Relaxed structures: P-1 Te3SeO8(001) on F-43m GaAs(110)

3 cells of Te3SeO8(001) on 4 of GaAs(110), with [010] along [1-1-2]; the film is strained by +1.0% and −4.3% in the plane and +0.3% along its normal. The learned potential PET-MAD placed the film on the substrate, for up to three pairs of terminations. DFT then relaxed up to 6 Å on each side of the interface, with the rest of the substrate held and the rest of the film rigid, and the same atoms of each slab alone.

The interface (48 As, 48 Ga, 96 O, 12 Se and 36 Te atoms), relaxed in r2SCAN+rVV10:
240
Lattice="3.9949 5.6497 0 -11.9848 5.6497 0 0 0 60.48" pbc="T T F"
As -0.008 1.229 7.233
As -7.998 6.878 7.233
As -4.003 6.878 7.233
As -0.008 6.878 7.233
Ga -2.005 2.421 7.902
Ga -9.995 8.071 7.902
Ga -6 8.071 7.902
Ga -2.005 8.071 7.902
Ga -0.001 0.015 9.386
Ga -7.991 5.665 9.386
Ga -3.996 5.665 9.386
Ga -0.001 5.665 9.386
As -5.995 4.246 9.486
As -2 4.246 9.486
As 1.995 4.246 9.486
As -5.995 9.896 9.486
As -0.001 1.387 11.452
Ga -1.998 2.811 11.483
As -7.991 7.037 11.452
As -3.996 7.037 11.452
As -0.001 7.037 11.452
Ga -9.988 8.46 11.483
Ga -5.992 8.46 11.483
Ga -1.998 8.46 11.483
Ga 0 0 13.465
As -5.992 4.237 13.465
As -1.998 4.237 13.465
As 1.998 4.237 13.465
Ga -7.99 5.65 13.465
Ga -3.995 5.65 13.465
Ga 0 5.65 13.465
As -5.992 9.887 13.465
As 0 1.412 15.463
Ga -5.992 2.825 15.463
Ga -1.998 2.825 15.463
Ga 1.998 2.825 15.463
As -7.99 7.062 15.463
As -3.995 7.062 15.463
As 0 7.062 15.463
Ga -5.992 8.475 15.463
Ga 0 0 17.46
As -5.992 4.237 17.46
As -1.998 4.237 17.46
As 1.998 4.237 17.46
Ga -7.99 5.65 17.46
Ga -3.995 5.65 17.46
Ga 0 5.65 17.46
As -5.992 9.887 17.46
As 0 1.412 19.458
Ga -5.992 2.825 19.458
Ga -1.998 2.825 19.458
Ga 1.998 2.825 19.458
As -7.99 7.062 19.458
As -3.995 7.062 19.458
As 0 7.062 19.458
Ga -5.992 8.475 19.458
Ga 0 0 21.455
As -5.992 4.237 21.455
As -1.998 4.237 21.455
As 1.998 4.237 21.455
Ga -7.99 5.65 21.455
Ga -3.995 5.65 21.455
Ga 0 5.65 21.455
As -5.992 9.887 21.455
As 0 1.412 23.453
Ga -5.992 2.825 23.453
Ga -1.998 2.825 23.453
Ga 1.998 2.825 23.453
As -7.99 7.062 23.453
As -3.995 7.062 23.453
As 0 7.062 23.453
Ga -5.992 8.475 23.453
As 1.994 4.243 25.437
Ga -11.981 5.647 25.437
Ga -7.977 5.63 25.421
Ga -3.984 5.633 25.429
As -5.98 4.214 25.461
As -2.003 4.197 25.488
Ga -0.018 5.644 25.47
As -5.986 9.868 25.479
As 0.006 1.455 27.426
As -7.989 7.102 27.392
As -3.97 7.075 27.435
Ga -5.946 2.811 27.487
Ga -2.046 2.806 27.546
Ga 2.001 2.876 27.466
As -0.007 6.987 27.527
Ga -5.973 8.489 27.539
Ga -7.997 5.275 28.937
Ga -3.948 5.25 29.009
Ga -7.951 10.938 29
Ga -0.026 5.36 29.401
As -5.982 4.104 29.585
As 2.055 4.065 29.577
As -2.031 3.982 29.695
As -5.968 9.738 29.69
O -0.189 5.991 31.264
Se -0.276 7.47 32.079
O -10.32 7.006 32.33
O -3.557 8.741 32.288
Se -7.365 4.782 32.466
Se 2.025 3.001 32.633
O -2.657 1.716 32.881
O -8.289 8.591 32.992
O -5.783 4.951 33.092
O -1.232 7.099 33.398
Te -1.527 3.43 33.61
O -3.196 4.277 33.645
Te -10.702 5.315 33.602
Te -4.054 7.202 33.612
O -0.519 0.32 33.659
O -5.793 7.934 33.66
O -8.279 5.065 33.887
O 1.323 3.26 34.189
Te 1.873 6.024 34.799
Te -4.829 4.104 34.901
Te -7.412 7.83 34.868
O -0.833 4.639 35.025
O -1.666 2.233 35.141
O -10.093 6.374 35.09
O -3.373 8.277 35.063
O -7.089 9.679 35.142
O -4.478 5.945 35.189
Te 1.197 2.152 36.254
Te -8.174 3.994 36.267
O -6.37 4.658 36.321
Te -1.493 5.922 36.298
O 0.313 6.598 36.331
O 2.994 5.741 36.388
O -8.961 8.367 36.417
O -3.581 3.928 36.471
O -6.217 7.705 36.479
O -1.345 4.655 37.707
O -10.666 6.538 37.707
O -4.008 8.421 37.707
O 1.42 3.968 37.837
O -7.901 5.851 37.837
O -1.243 7.734 37.837
Te -3.402 2.66 37.895
Te -6.065 6.426 37.895
Te -8.729 10.193 37.895
O -0.434 2.659 38.998
O -3.097 6.425 38.998
O -5.76 10.192 38.998
O -4.184 4.072 39.074
O 2.474 5.955 39.074
O -6.847 7.838 39.074
Te -0.143 4.508 39.297
Te -9.464 6.391 39.297
Te -2.806 8.275 39.297
O -3.434 1.644 40.228
O -6.098 5.41 40.228
O -8.761 9.177 40.228
Te -0.878 1.391 40.516
O -1.769 4.396 40.499
Te -3.541 5.157 40.516
O -11.091 6.279 40.499
O -4.433 8.162 40.499
Te -6.205 8.924 40.516
O 0.786 3.639 41.161
O -8.536 5.522 41.161
O -1.877 7.405 41.161
Se 2.403 3.763 41.709
Se -6.918 5.646 41.709
Se -0.26 7.529 41.709
O -4.027 3.567 41.934
O 2.631 5.45 41.934
O -6.691 7.333 41.934
O -1.153 2.312 43.442
O -3.816 6.078 43.442
O -6.479 9.845 43.442
Se -0.93 4 43.665
Se -10.251 5.883 43.665
Se -3.593 7.767 43.665
O 0.69 4.124 44.21
O -8.632 6.007 44.21
O -1.973 7.89 44.21
Te -4.308 4.491 44.863
O -6.077 5.257 44.881
Te 2.35 6.374 44.863
O 0.581 7.14 44.881
Te -6.971 8.257 44.863
O -8.74 9.023 44.881
O -1.743 4.236 45.149
O -11.065 6.119 45.149
O -4.406 8.003 45.149
Te 1.613 3.256 46.079
Te -7.708 5.139 46.079
Te -1.05 7.022 46.079
O -0.996 1.804 46.307
O -3.659 5.57 46.307
O -6.322 9.337 46.307
O -4.755 3.222 46.38
O 1.904 5.106 46.38
O -7.418 6.989 46.38
Te -1.78 3.22 47.484
O 0.057 3.787 47.544
O -9.264 5.671 47.544
Te -4.444 6.987 47.484
O -2.606 7.554 47.544
Te -7.107 10.753 47.484
O -6.511 4.99 47.672
O 0.148 6.873 47.672
O -9.174 8.756 47.672
O -1.602 1.932 48.901
O -4.266 5.698 48.901
O -6.929 9.465 48.901
Te -6.314 3.744 49.111
O -1.459 4.96 49.085
Te 0.345 5.627 49.111
O -10.78 6.844 49.085
Te -8.977 7.51 49.111
O -4.122 8.727 49.085
O -3.397 3.714 50.228
O 3.262 5.597 50.228
O -6.06 7.481 50.228
O 2.265 3.221 50.34
O -7.057 5.104 50.34
O -0.399 6.988 50.34
Te -0.394 1.809 50.515
Te -3.058 5.576 50.515
Te -5.721 9.342 50.515
O 0.384 4.531 51.531
O -8.938 6.414 51.531
O -2.28 8.297 51.531
O -1.987 1.727 51.765
Te -3.757 2.446 51.792
Te 2.901 4.329 51.792
O -4.65 5.493 51.765
Te -6.42 6.212 51.792
O -7.314 9.26 51.765
O 0.536 0.983 52.366
O -2.127 4.75 52.366
O -4.79 8.516 52.366
Se -0.517 4.835 52.936
Se -9.838 6.718 52.936
Se -3.18 8.601 52.936
O -6.941 4.627 53.181
O -0.283 6.51 53.181
O -9.605 8.393 53.181

The strained slab of P-1 Te3SeO8(001) alone (96 O, 12 Se and 36 Te atoms), relaxed in r2SCAN+rVV10:
144
Lattice="3.9949 5.6497 0 -11.9848 5.6497 0 0 0 34.56" pbc="T T F"
O -0.875 4.974 6.815
O -10.195 6.858 6.815
O -3.539 8.741 6.815
Se 2.006 2.889 7.032
Se -7.316 4.772 7.032
Se -0.657 6.655 7.033
O -5.715 4.888 7.618
O 0.944 6.771 7.618
O -8.378 8.653 7.618
O -0.506 0.371 8.23
Te -1.411 3.402 8.194
O -3.169 4.136 8.231
Te -10.733 5.285 8.194
Te -4.075 7.168 8.194
O -5.833 7.904 8.231
O 1.096 3.193 8.433
O -8.226 5.077 8.433
O -1.568 6.96 8.433
Te -4.765 4.043 9.453
Te 1.894 5.926 9.453
Te -7.428 7.81 9.453
O -0.775 4.501 9.645
O -10.097 6.385 9.644
O -3.44 8.267 9.645
O -1.778 2.131 9.743
O -4.442 5.898 9.743
O -7.103 9.664 9.742
Te 1.163 2.101 10.865
Te -8.158 3.984 10.865
O -6.359 4.634 10.907
Te -1.498 5.867 10.865
O 0.302 6.518 10.907
O -9.021 8.399 10.907
O -3.571 3.901 11.063
O 3.087 5.785 11.063
O -6.234 7.667 11.062
O -1.33 4.625 12.297
O -10.651 6.508 12.297
O -3.993 8.391 12.297
O 1.436 3.937 12.428
O -7.886 5.82 12.428
O -1.228 7.704 12.428
Te -3.387 2.629 12.486
Te -6.05 6.396 12.486
Te -8.713 10.162 12.486
O -0.418 2.628 13.588
O -3.082 6.395 13.588
O -5.745 10.161 13.588
O -4.168 4.042 13.665
O 2.49 5.925 13.665
O -6.832 7.808 13.665
Te -0.127 4.478 13.887
Te -9.449 6.361 13.887
Te -2.791 8.245 13.887
O -3.419 1.613 14.819
O -6.082 5.38 14.819
O -8.746 9.146 14.819
Te -0.863 1.361 15.107
O -1.754 4.365 15.09
Te -3.526 5.127 15.107
O -11.075 6.248 15.09
O -4.417 8.132 15.09
Te -6.189 8.894 15.107
O 0.801 3.609 15.752
O -8.52 5.492 15.752
O -1.862 7.375 15.752
Se 2.419 3.733 16.3
Se -6.903 5.616 16.3
Se -0.245 7.499 16.3
O -4.012 3.536 16.525
O 2.646 5.419 16.525
O -6.675 7.303 16.525
O -1.137 2.281 18.033
O -3.801 6.048 18.033
O -6.464 9.814 18.033
Se -0.915 3.97 18.256
Se -10.236 5.853 18.256
Se -3.578 7.736 18.256
O 0.705 4.094 18.801
O -8.616 5.977 18.801
O -1.958 7.86 18.801
Te -4.293 4.46 19.453
O -6.061 5.226 19.471
Te 2.366 6.344 19.453
O 0.597 7.11 19.471
Te -6.956 8.227 19.453
O -8.725 8.993 19.471
O -1.728 4.206 19.74
O -11.049 6.089 19.74
O -4.391 7.972 19.74
Te 1.629 3.226 20.67
Te -7.693 5.109 20.67
Te -1.034 6.992 20.67
O -0.98 1.773 20.898
O -3.644 5.54 20.898
O -6.307 9.306 20.898
O -4.739 3.192 20.971
O 1.919 5.075 20.971
O -7.402 6.959 20.971
Te -1.765 3.19 22.075
O 0.073 3.757 22.135
O -9.249 5.64 22.135
Te -4.428 6.957 22.075
O -2.591 7.524 22.135
Te -7.091 10.723 22.075
O -6.495 4.96 22.263
O 0.163 6.843 22.263
O -9.159 8.726 22.263
O -1.587 1.901 23.492
O -4.25 5.668 23.492
O -6.913 9.434 23.492
Te -6.298 3.713 23.701
O -1.444 4.93 23.676
Te 0.36 5.597 23.701
O -10.765 6.813 23.676
Te -8.961 7.48 23.701
O -4.107 8.697 23.676
O -3.381 3.684 24.819
O 3.277 5.567 24.819
O -6.044 7.45 24.819
O -7.041 5.074 24.931
O -0.383 6.957 24.931
O -9.705 8.84 24.931
Te -0.379 1.779 25.106
Te -3.042 5.545 25.106
Te -5.706 9.312 25.106
O 0.399 4.5 26.122
O -8.923 6.384 26.122
O -2.264 8.267 26.122
O -1.972 1.696 26.355
Te -3.742 2.415 26.383
Te 2.917 4.299 26.383
O -4.635 5.463 26.355
Te -6.405 6.182 26.383
O -7.298 9.229 26.355
O 0.552 0.953 26.956
O -2.111 4.719 26.956
O -4.775 8.486 26.956
Se -0.502 4.805 27.527
Se -9.823 6.688 27.527
Se -3.165 8.571 27.527
O -6.926 4.596 27.772
O -0.268 6.48 27.772
O -9.589 8.363 27.772
